Relaxed structures: amorphous Si89N11 at 2.247 g/cm³

A learned potential made each cell by melting and quenching, and DFT then relaxed it at 0 K.

A cell of the glass, at a fixed density (N12Si92), relaxed in r2SCAN+rVV10:
104
Lattice="12.6695 0 0 0 12.6695 0 0 0 12.6695" pbc="T T T"
N 5.679 1.043 0.125
Si 10.904 5.726 0.29
Si 2.534 6.425 0.363
Si 11.051 9.448 0.444
Si 6.061 5.374 0.503
Si 3.606 8.492 0.481
Si 5.345 11.985 0.46
Si 7.556 8.627 0.631
Si 0.506 0.485 0.827
Si 7.532 10.971 0.921
Si 0.997 2.737 1.007
Si 7.005 1.549 1.096
Si 3.268 3.187 1.241
N 1.169 6.923 1.349
Si 9.507 4.262 1.456
Si 1.794 11.412 1.52
Si 11.106 0.818 1.751
Si 4.02 5.315 1.776
Si 12.515 5.998 2.017
Si 7.668 5.543 2.286
Si 2.094 8.09 2.316
Si 3.848 12.115 2.37
Si 11.21 9.061 2.74
Si 7.414 7.876 2.806
Si 4.145 1.758 2.944
Si 10.575 2.758 2.977
Si 0.518 3.945 2.983
Si 0.746 9.905 2.99
Si 8.204 11.344 3.241
Si 6.433 1.513 3.342
Si 3.573 6.858 3.584
Si 9.991 0.138 3.668
Si 9.057 9.275 3.72
Si 11.634 7.062 3.91
N 9.481 1.819 3.952
N 11.826 3.384 3.995
Si 5.25 8.482 4.004
Si 4.519 10.798 4.181
Si 7.812 4.862 4.523
Si 6.412 12.12 4.512
Si 8.112 2.522 4.748
Si 1.867 3.933 4.985
Si 3.993 2.841 5.086
Si 0.791 10.706 5.137
Si 9.815 6.316 5.271
Si 11.46 12.043 5.4
Si 2.424 6.123 5.534
Si 12.298 3.33 5.716
Si 5.757 4.542 5.693
Si 9.118 8.552 5.9
Si 2.928 11.224 5.993
Si 5.102 8.288 6.357
Si 0.528 7.048 6.669
Si 10.443 10.333 6.73
N 2.84 0.142 6.773
Si 6.314 0.153 6.752
Si 4.424 6.138 6.753
Si 12.578 9.341 6.802
Si 11.896 1.178 6.913
Si 4.167 1.284 6.908
Si 11.366 5.418 6.881
Si 7.982 1.817 7.018
Si 7.194 8.781 7.223
Si 6.815 3.765 7.657
Si 3.31 9.562 7.849
Si 1.428 0.3 7.879
Si 6.882 10.962 8.123
Si 9.885 1.205 8.38
N 3.934 2.135 8.436
Si 0.98 10.688 8.403
Si 9.203 11.572 8.374
Si 2.026 7.404 8.636
Si 4.06 6.259 9.042
Si 5.055 3.325 9.082
Si 10.335 5.701 9.118
Si 7.954 5.133 9.233
Si 7.466 7.468 9.17
Si 4.976 10.242 9.466
Si 2.698 1.548 9.561
N 4.09 4.656 9.752
Si 9.591 7.936 10.038
Si 5.407 7.95 10.143
Si 9.998 10.311 10.11
N 1.923 2.956 10.32
Si 12.285 10.904 10.288
N 5.867 2.724 10.529
Si 0.933 6.736 10.678
N 3.706 0.724 10.813
Si 11.836 5.056 10.848
Si 2.986 4.189 11.005
Si 3.989 11.659 11.147
Si 0.407 2.898 11.223
Si 7.007 3.901 11.23
Si 12.263 0.579 11.307
Si 4.785 1.897 11.604
N 2.128 5.62 11.552
Si 0.347 9.131 11.724
N 3.848 3.231 12.242
Si 2.383 10.245 12.244
Si 10.118 0.807 12.294
Si 9.518 11.191 12.281
Si 5.672 7.643 12.438
Si 9.648 7.712 12.4
Si 8.61 2.706 12.544

A cell of the glass, at a fixed density (N10Si88), relaxed in r2SCAN+rVV10:
98
Lattice="12.4503 0 0 0 12.4503 0 0 0 12.4503" pbc="T T T"
Si 7.21 3.634 0.063
Si 7.771 8.363 0.123
Si 7.6 1.31 0.343
Si 3.366 12.105 0.529
N 3.478 6.355 0.908
Si 1.72 6.452 1.036
Si 12.121 8.694 1.038
Si 4.184 1.839 1.069
Si 12.085 10.961 1.108
Si 12.281 4.012 1.26
Si 9.514 0.553 1.432
Si 0.577 1.78 1.383
N 1.186 7.978 1.664
N 1.144 5.007 1.91
Si 6.492 4.842 1.97
Si 10.16 6.033 2.011
N 10.778 4.384 2.146
Si 6.134 1.2 2.188
Si 4.562 6.317 2.311
Si 6.233 11.169 2.315
Si 7.604 8.498 2.445
Si 2.517 1.952 2.685
Si 11.455 0.828 2.792
N 11.884 11.577 2.76
Si 8.061 6.264 2.887
Si 11.041 7.994 3.037
Si 8.564 11.488 2.959
Si 2.815 11.763 2.993
Si 7.317 3.003 3.19
Si 1.857 4.25 3.35
Si 0.841 8.511 3.329
Si 9.758 3.559 3.361
Si 5.583 8.226 3.458
Si 9.319 9.394 3.738
Si 0.686 10.887 3.765
Si 3.344 5.824 4.221
Si 4.108 9.912 4.222
Si 5.722 12.423 4.307
N 7.964 6.105 4.625
Si 11.164 2.236 4.713
Si 2.552 8.067 4.739
N 7.238 3.251 4.91
Si 0.552 3.691 5.189
Si 8.461 4.526 5.152
Si 7.887 12.023 5.158
Si 6.576 6.921 5.309
Si 4.406 1.381 5.827
Si 4.94 5.31 5.812
Si 8.64 9.866 5.975
Si 5.934 3.167 6.076
Si 0.244 10.985 6.176
Si 2.111 2.25 6.377
Si 4.165 10.195 6.642
Si 1.914 9.295 6.702
Si 10.233 2.191 6.917
Si 9.047 0.245 7.065
Si 0.28 5.358 7.132
Si 7.41 8.218 7.105
Si 0.797 0.545 7.346
Si 10.499 10.852 7.264
Si 8.885 4.078 7.387
Si 4.972 12.289 7.549
Si 4.115 6.49 7.585
Si 1.838 7.191 7.754
Si 5.223 8.565 8.005
Si 1.804 3.853 8.148
Si 6.897 2.803 8.242
Si 10.523 5.514 8.281
Si 7.168 0.408 8.527
Si 9.09 7.442 8.627
Si 11.263 1.829 9.04
N 10.847 10.673 9.025
Si 3.704 4.799 9.128
Si 3.975 0.538 9.543
Si 1.644 0.579 9.54
Si 4.939 2.845 9.674
Si 7.334 6.259 9.711
Si 10.065 9.292 9.833
Si 0.827 2.73 9.891
Si 10.422 3.972 10.103
Si 2.48 7.3 10.074
Si 11.354 12.038 10.106
Si 4.462 8.969 10.255
N 3.339 5.804 10.527
N 0.624 12.079 10.633
Si 7.038 12.086 10.942
Si 8.554 4.899 11.123
Si 4.722 11.328 11.121
Si 5.982 7.408 11.309
Si 12.352 4.346 11.356
Si 0.69 6.55 11.353
Si 11.278 7.942 11.429
Si 8.542 10.245 11.392
Si 4.979 3.463 11.932
Si 4.323 5.756 11.948
Si 10.286 11.551 12.219
Si 9.498 6.716 12.303
Si 1.07 12.326 12.333

A cell of the glass, at a fixed density (N12Si91), relaxed in r2SCAN+rVV10:
103
Lattice="12.6263 0 0 0 12.6263 0 0 0 12.6263" pbc="T T T"
Si 1.223 9.623 0.009
N 4.087 4.567 0.283
Si 9.027 4.22 0.499
Si 7.357 11.658 0.592
Si 10.057 6.473 0.663
Si 4.702 8.777 0.813
Si 1.525 6.371 0.852
Si 11.732 9.628 0.876
Si 10.123 2.153 1.027
N 6.341 5.789 1.037
Si 4.441 3.095 1.129
Si 8.448 8.229 1.274
Si 2.556 8.423 1.597
Si 12.363 2.663 1.654
Si 6.288 7.37 1.812
Si 5.587 10.732 1.819
Si 8.462 0.61 1.929
Si 7.12 4.478 1.874
Si 2.141 1.232 2.008
N 5.96 3.154 1.998
N 3.081 2.77 2.259
Si 0.333 4.913 2.49
N 0.508 1.364 2.615
Si 6.456 1.618 2.743
Si 11.414 6.747 2.687
N 2.905 12.619 2.863
Si 4.671 12.59 2.918
Si 11.255 10.316 3.099
Si 9.265 8.999 3.342
Si 2.571 4.033 3.415
N 11.12 12.036 3.742
Si 2.162 9.207 3.816
Si 7.671 5.372 4.012
Si 9.407 12.45 3.963
Si 12.479 0.53 4.059
Si 5.837 6.81 4.117
Si 12.515 8.551 4.071
Si 6.006 10.308 4.125
Si 9.574 6.754 4.181
Si 2.463 11.561 4.177
Si 8.227 10.522 4.739
Si 0.691 4.135 4.762
Si 7.344 1.7 4.941
Si 3.919 5.55 4.867
N 1.036 12.211 4.936
N 9.077 1.209 4.982
Si 4.596 11.87 5.145
Si 12.227 2.273 5.671
N 2.769 6.627 5.739
Si 5.624 8.6 5.661
Si 7.198 3.862 5.751
Si 3.18 8.39 5.822
Si 1.197 5.953 6.213
Si 12.054 7.548 6.242
Si 10.04 1.789 6.34
Si 10.121 6.1 6.325
Si 5.886 0.625 6.468
Si 5.055 4.302 6.585
Si 1.037 12.124 6.714
Si 7.516 9.762 6.879
Si 8.572 3.121 7.47
Si 1.958 10.017 7.545
N 10.169 0.555 7.644
Si 4.56 2.186 7.616
Si 2.636 0.863 7.837
Si 0.845 2.448 7.815
Si 8.268 6.441 7.914
Si 6.889 11.789 7.929
Si 0.075 8.635 8.248
Si 5.876 5.824 8.271
Si 11.712 0.269 8.406
Si 8.559 0.821 8.392
Si 0.997 4.892 8.431
Si 8.425 8.589 8.748
N 12.332 1.842 8.969
Si 9.346 4.666 9.028
Si 3.043 11.463 9.26
Si 3.945 6.904 9.39
Si 1.572 7.217 9.407
Si 11.559 4.876 9.737
Si 10.685 8.605 9.704
Si 5.559 11.242 9.81
Si 4.513 2.922 9.894
Si 2.943 4.768 9.879
Si 6.16 4.514 10.286
Si 11.949 2.684 10.467
Si 6.795 9.189 10.452
Si 8.319 1.366 10.657
Si 11.718 11.951 10.656
Si 8.273 3.719 10.911
Si 11.161 6.764 11.133
Si 1.467 11.532 11.181
Si 5.039 7.784 11.324
Si 6.337 0.188 11.459
Si 10.509 1.196 11.548
Si 10.551 10.108 11.501
Si 0.676 7.535 11.626
Si 4.459 1.585 11.888
Si 0.979 2.777 12.182
Si 2.479 4.672 12.194
Si 5.366 5.598 12.248
Si 8.31 9.84 12.165
Si 2.281 0.823 12.318

A cell of the glass, at a fixed density (N10Si87), relaxed in r2SCAN+rVV10:
97
Lattice="12.4056 0 0 0 12.4056 0 0 0 12.4056" pbc="T T T"
Si 0.341 11.751 0.133
Si 11.863 3.783 0.211
Si 10.365 12.171 0.275
Si 3.438 4.887 0.624
Si 8.65 9.043 0.749
Si 3.695 0.874 0.81
N 6.894 1.703 0.883
Si 10.917 5.831 0.881
N 9.919 1.285 1.068
Si 5.166 11.407 1.108
Si 4.425 9.069 1.166
Si 0.056 9.697 1.306
Si 8.583 5.403 1.438
Si 1.997 8.243 1.395
Si 1.433 3.856 1.462
Si 5.398 2.387 1.663
Si 8.357 1.401 1.819
Si 1.775 0.153 1.938
Si 10.93 2.451 1.894
Si 5.399 4.823 1.87
Si 9.286 11.016 1.955
Si 8.1 7.564 2.431
N 8.12 12.215 2.56
Si 0.068 5.419 2.678
Si 0.776 2.066 2.864
Si 5.832 8.056 2.943
Si 8.899 3.487 3.065
Si 6.449 11.828 3.072
Si 11.063 10.227 3.332
Si 1.321 7.14 3.697
Si 5.521 1.444 3.838
Si 5.14 5.973 3.983
Si 2.28 11.411 4.072
Si 10.832 4.534 4.231
Si 9.431 8.577 4.181
Si 6.028 9.907 4.416
Si 3.504 0.844 4.868
Si 7.219 2.703 4.933
Si 0.013 11.714 4.877
Si 1.783 2.361 5.027
Si 3.073 6.341 5.129
Si 10.155 6.599 5.126
Si 3.928 10.125 5.514
Si 6.587 4.891 5.628
Si 12.236 7.459 5.744
Si 7.85 9.512 5.856
Si 2.55 4.238 6.148
Si 0.063 1.458 6.378
Si 11.312 3.578 6.407
Si 8.439 5.983 6.575
Si 3.349 8.146 6.8
N 12.151 8.878 6.751
Si 7.397 1.258 6.935
Si 12.376 10.594 6.874
N 0.492 6.567 7.144
Si 8.403 11.419 7.227
Si 0.684 4.867 7.41
Si 7.395 7.847 7.552
Si 4.147 11.282 7.599
Si 3.992 3.182 7.745
Si 5.147 1.044 7.797
Si 9.51 4.342 7.822
Si 5.634 4.867 7.813
Si 5.076 7.147 8.078
Si 0.564 8.032 8.052
N 2.166 8.74 8.063
Si 10.582 11.226 8.234
Si 1.977 10.546 8.279
Si 8.116 2.689 8.692
N 10.762 0.418 8.898
Si 12.375 1.101 8.88
Si 8.557 8.607 9.438
Si 7.658 10.75 9.367
N 12.063 8.091 9.528
Si 5.335 10.501 9.697
Si 0.976 4.403 9.761
Si 9.682 1.409 9.851
Si 2.959 3.172 9.872
Si 6.702 4.225 9.927
Si 10.779 9.309 9.854
Si 10.193 5.095 9.956
Si 5.214 0.429 10.165
Si 4.214 6.825 10.337
Si 1.339 11.982 10.259
Si 11.446 3.075 10.424
Si 11.847 6.673 10.542
N 0.974 5.875 10.767
Si 3.096 1.045 10.918
Si 4.548 4.511 10.952
Si 8.622 12.147 11.076
Si 8.179 5.541 11.357
Si 7.532 7.909 11.382
Si 5.276 8.612 11.361
Si 2.263 6.601 11.784
Si 6.617 0.37 12.109
N 11.207 7.112 12.096
Si 10.805 8.806 12.291

A cell of the glass, at a fixed density (N12Si91), relaxed in r2SCAN+rVV10:
103
Lattice="12.6263 0 0 0 12.6263 0 0 0 12.6263" pbc="T T T"
Si 6.287 0.859 0.018
Si 3.436 9.642 0.006
Si 12.056 11.918 0.092
Si 12.351 3.25 0.21
Si 12.502 9.647 0.205
Si 5.782 9.403 0.295
Si 9.977 3.371 0.535
Si 6.358 7.136 0.624
Si 3.651 12.011 0.643
Si 10.162 5.595 0.838
Si 1.162 1.884 1.552
N 6.372 0.821 1.765
Si 8.348 6.697 1.88
Si 9.588 8.637 1.94
Si 4.631 4.256 2.046
Si 2.865 8.463 1.976
Si 10.846 0.208 2.086
Si 4.524 6.632 2.115
Si 1.334 5.251 2.391
Si 9.632 2.207 2.466
Si 0.566 8.99 2.454
Si 5.897 10.391 2.454
Si 4.994 12.552 2.619
Si 2.593 3.274 2.695
Si 11.655 5.395 2.654
Si 7.309 1.743 2.961
Si 8.222 10.236 2.959
Si 0.28 0.396 3.129
Si 11.383 7.675 3.323
Si 6.381 3.893 3.593
Si 4.077 9.477 3.719
Si 9.565 11.926 3.861
Si 11.134 3.376 3.955
Si 7.837 5.744 4.008
Si 0.635 10.86 4.061
Si 4.794 7.398 4.35
Si 0.086 1.806 4.914
Si 1.663 5.331 4.921
Si 7.786 0.555 5.01
Si 2.082 2.988 4.989
Si 7.881 9.504 5.095
Si 2.767 10.719 5.248
Si 6.843 7.482 5.339
Si 11.198 11.202 5.412
Si 10.909 7.432 5.649
Si 5.336 3.966 5.679
Si 3.78 5.883 5.758
Si 6.468 11.402 5.796
Si 9.287 5.703 5.871
Si 3.947 2.113 6.154
Si 10.836 4.061 6.155
Si 4.227 12.324 6.269
Si 9.939 9.442 6.393
Si 12.517 5.788 6.516
Si 11.741 0.508 6.715
Si 2.358 9.368 7.189
Si 7.882 1.592 7.312
Si 10.181 2.204 7.413
Si 6.647 3.818 7.646
Si 3.024 7.153 7.632
Si 7.016 7.677 7.718
Si 8.147 5.658 7.959
Si 7.181 11.275 7.994
Si 4.012 2.721 8.43
Si 8.645 9.455 8.352
N 7.659 0.279 8.539
Si 1.162 5.901 8.589
Si 3.913 12.145 8.718
Si 0.183 12.39 8.734
N 5.265 3.976 8.787
Si 4.957 8.012 8.838
Si 1.98 3.68 9.042
Si 1.87 10.708 9.08
N 4.162 1.193 9.367
Si 5.45 10.448 9.422
Si 10.064 2.951 9.621
Si 1.102 1.641 9.799
Si 4.88 5.419 9.81
Si 9.278 5.226 10.018
Si 8.26 0.429 10.198
N 8.67 2.089 10.353
N 9.595 11.919 10.373
Si 9.091 10.221 10.613
Si 11.228 12.478 10.603
Si 0.531 6.824 10.808
Si 11.794 2.145 10.863
Si 3.014 4.38 11.009
N 2.113 1.009 11.103
Si 3.788 1.417 11.074
N 7.952 4.737 11.094
Si 1.562 9.173 11.133
Si 6.863 10.76 11.312
Si 10.755 6.681 11.39
Si 6.442 5.508 11.534
N 7.204 12.512 11.515
N 4.029 3.06 11.571
Si 8.176 3.091 11.662
N 4.636 0.45 12.218
Si 10.329 8.878 12.244
N 6.68 2.512 12.289
Si 5.375 3.646 12.512
Si 1.313 5.206 12.473
Si 1.588 0.303 12.624

A cell of the glass, at a fixed density (N10Si87), relaxed in r2SCAN+rVV10:
97
Lattice="12.4056 0 0 0 12.4056 0 0 0 12.4056" pbc="T T T"
Si 5.599 2.243 0.112
Si 1.719 2.962 0.06
Si 9.277 0.966 0.344
Si 8.474 7.89 0.475
Si 0.213 4.692 0.6
Si 1.658 6.566 0.602
Si 1.49 0.775 0.725
Si 7.308 3.983 0.68
Si 5.293 7.001 0.813
Si 7 0.357 0.928
Si 5.081 9.324 0.907
Si 3.751 3.455 1.039
Si 7.202 10.209 1.189
Si 11.751 9.154 1.906
Si 3.559 10.004 2.558
Si 9.697 0.538 2.671
Si 12.174 5.341 2.817
Si 8.374 7.486 2.812
Si 0.923 0.21 2.884
Si 2.034 6.032 2.976
Si 5.988 6.812 3.045
Si 1.184 10.23 3.039
Si 10.153 10.626 2.993
Si 7.462 1.193 3.118
Si 7.389 3.578 3.105
Si 10.84 7.237 3.183
Si 3.356 4.032 3.259
Si 8.033 9.746 3.322
Si 11.498 1.408 3.773
Si 4.151 8.157 3.938
Si 5.509 4.744 3.985
Si 11.369 3.729 4.216
N 2.794 7.062 4.177
Si 4.154 11.649 4.204
Si 2.245 0.449 4.758
Si 9.082 4.003 4.791
Si 6.175 0.286 4.855
Si 2.522 2.786 5.179
Si 10.98 10.2 5.175
Si 7.207 10.67 5.423
Si 0.836 10.892 5.373
Si 11.142 7.756 5.528
Si 4.331 9.794 5.619
Si 2.75 6.284 5.798
Si 0.384 3.365 6.049
Si 11.427 1.416 6.15
Si 5.03 5.367 6.211
N 5.93 9.904 6.338
N 9.664 7.223 6.37
Si 9.298 2.374 6.543
Si 9.016 5.593 6.555
Si 9.187 10.543 6.681
Si 5.639 1.393 6.939
Si 4.138 3.291 6.886
N 2.135 7.565 6.894
Si 0.452 7.155 7.24
Si 3.06 8.953 7.375
Si 8.87 8.309 7.477
Si 6.894 6.104 7.554
N 7.207 7.832 7.602
Si 0.57 10.463 7.67
Si 0.74 4.86 7.832
Si 6.054 9.08 7.846
Si 11.793 0.13 8.05
Si 9.714 4.006 8.191
N 4.501 8.426 8.206
Si 7.81 1.466 8.287
N 2.105 9.989 8.405
Si 9.468 12.057 8.495
Si 2.871 4.228 8.668
Si 12.017 8.673 8.928
Si 5.718 0.277 8.988
Si 11.682 3.874 9.431
Si 9.817 8.403 9.604
Si 0.202 1.625 9.688
Si 8.032 3.359 9.722
Si 6.431 10.514 9.743
Si 6.58 5.267 9.797
Si 4.443 7.91 9.872
Si 4.233 5.56 10.079
Si 1.956 9.784 10.12
Si 2.343 2.556 10.18
Si 8.861 10.494 10.215
N 0.56 8.804 10.458
Si 4.382 1.412 10.613
N 3.409 9.07 10.67
N 1.689 11.319 10.86
Si 4.593 10.223 11.313
Si 0.267 12.27 11.342
Si 10.859 4.769 11.486
Si 10.329 7.154 11.573
Si 10.36 11.646 11.582
Si 3.102 12.063 11.689
Si 9.113 3.177 11.851
Si 7.077 6.16 12.002
Si 0.054 8.149 12.036
Si 3.68 5.6 12.355
